Relaxed structures from a DFT study of the aqueous cleavage of the Ti-N bond of Ti(NH2)3-NHTi(NH2)3 (a cluster model of a nitrogen-rich nitride of Ti) by HCl; 3 further explicit waters, its parts already together

They can include metastable forms and fragments. Learned potentials proposed many of the starting structures.

The reactants' complex (1 Cl, 20 H, 7 N, 3 O and 2 Ti atoms, singlet), relaxed in B3LYP-D4 in a continuum of water:
33
pbc="F F F"
N 2.565 2.817 0.561
Ti 1.068 1.811 1.087
N 1.443 1.021 2.757
N -0.436 2.936 1.072
N 0.849 0.321 -0.293
Ti -0.975 -0.752 -0.108
N 0.487 -2.381 0.933
N -2.341 -2.503 -0.077
N -0.292 -1.772 -1.987
Cl 1.293 0.727 -3.645
O -1.353 -0.273 1.687
O -1.984 0.302 -0.937
O -1.186 2.363 -2.563
H 3.497 2.401 0.484
H 2.584 3.783 0.234
H 0.748 0.49 3.285
H 2.32 1.069 3.276
H -0.629 3.527 0.259
H -1.213 2.981 1.732
H 1.647 -0.314 -0.193
H 1.053 -2.948 0.297
H -0.02 -3.043 1.526
H 0.354 -2.555 -1.859
H -3.055 -2.436 -0.807
H 0.19 -1.088 -2.59
H -1.078 -2.133 -2.533
H -1.876 -3.405 -0.204
H 0.929 0.693 -1.251
H -1.532 1.66 -1.962
H 1.149 -1.903 1.55
H -0.967 -0.776 2.418
H -2.84 -2.555 0.815
H -0.397 1.935 -2.966

The products' complex (1 Cl, 20 H, 7 N, 3 O and 2 Ti atoms, singlet), relaxed in B3LYP-D4 in a continuum of water:
33
pbc="F F F"
N -1.734 3.618 2.159
Ti -0.837 2.123 1.401
N 1.035 2.064 1.857
N -1.656 0.52 2.005
N -1.001 2.188 -0.502
Ti 0.352 -1.681 -1.599
N 2.137 -2.93 -1.28
N 0.628 -1.328 0.586
N -1.607 -0.777 -1.277
Cl -0.916 -3.907 -0.513
O -0.093 -2.535 -3.217
O 1.137 -0.306 -2.118
O 2.501 1.573 -0.616
H -2.484 3.615 2.85
H -1.473 4.582 1.937
H 1.434 1.254 2.337
H 1.554 2.897 2.142
H -2.332 -0.077 1.529
H -1.604 0.262 2.993
H -0.215 2.048 -1.139
H 2.599 -3.131 -2.171
H 1.87 -3.83 -0.871
H -2.138 -0.756 -2.151
H -0.101 -0.75 1.027
H -1.533 0.198 -0.944
H -2.166 -1.306 -0.604
H 0.634 -2.216 1.093
H -1.743 2.697 -0.984
H 1.999 0.91 -1.144
H 2.845 -2.514 -0.67
H -0.558 -3.377 -3.079
H 1.516 -0.858 0.777
H 1.948 1.729 0.187

A reactant or product on its own (1 Cl, 6 H, 3 N and 1 Ti atoms, singlet), relaxed in B3LYP-D4 in a continuum of water:
11
pbc="F F F"
N 0.862 1.523 -0.284
Ti -0.317 0.155 0.226
N 0.646 -1.114 1.216
N -0.957 -0.676 -1.329
Cl -2.063 1.004 1.481
H 1.304 2.127 0.414
H 1.117 1.821 -1.226
H 1.62 -1.08 1.519
H 0.182 -1.942 1.6
H -0.876 -1.657 -1.602
H -1.518 -0.162 -2.014
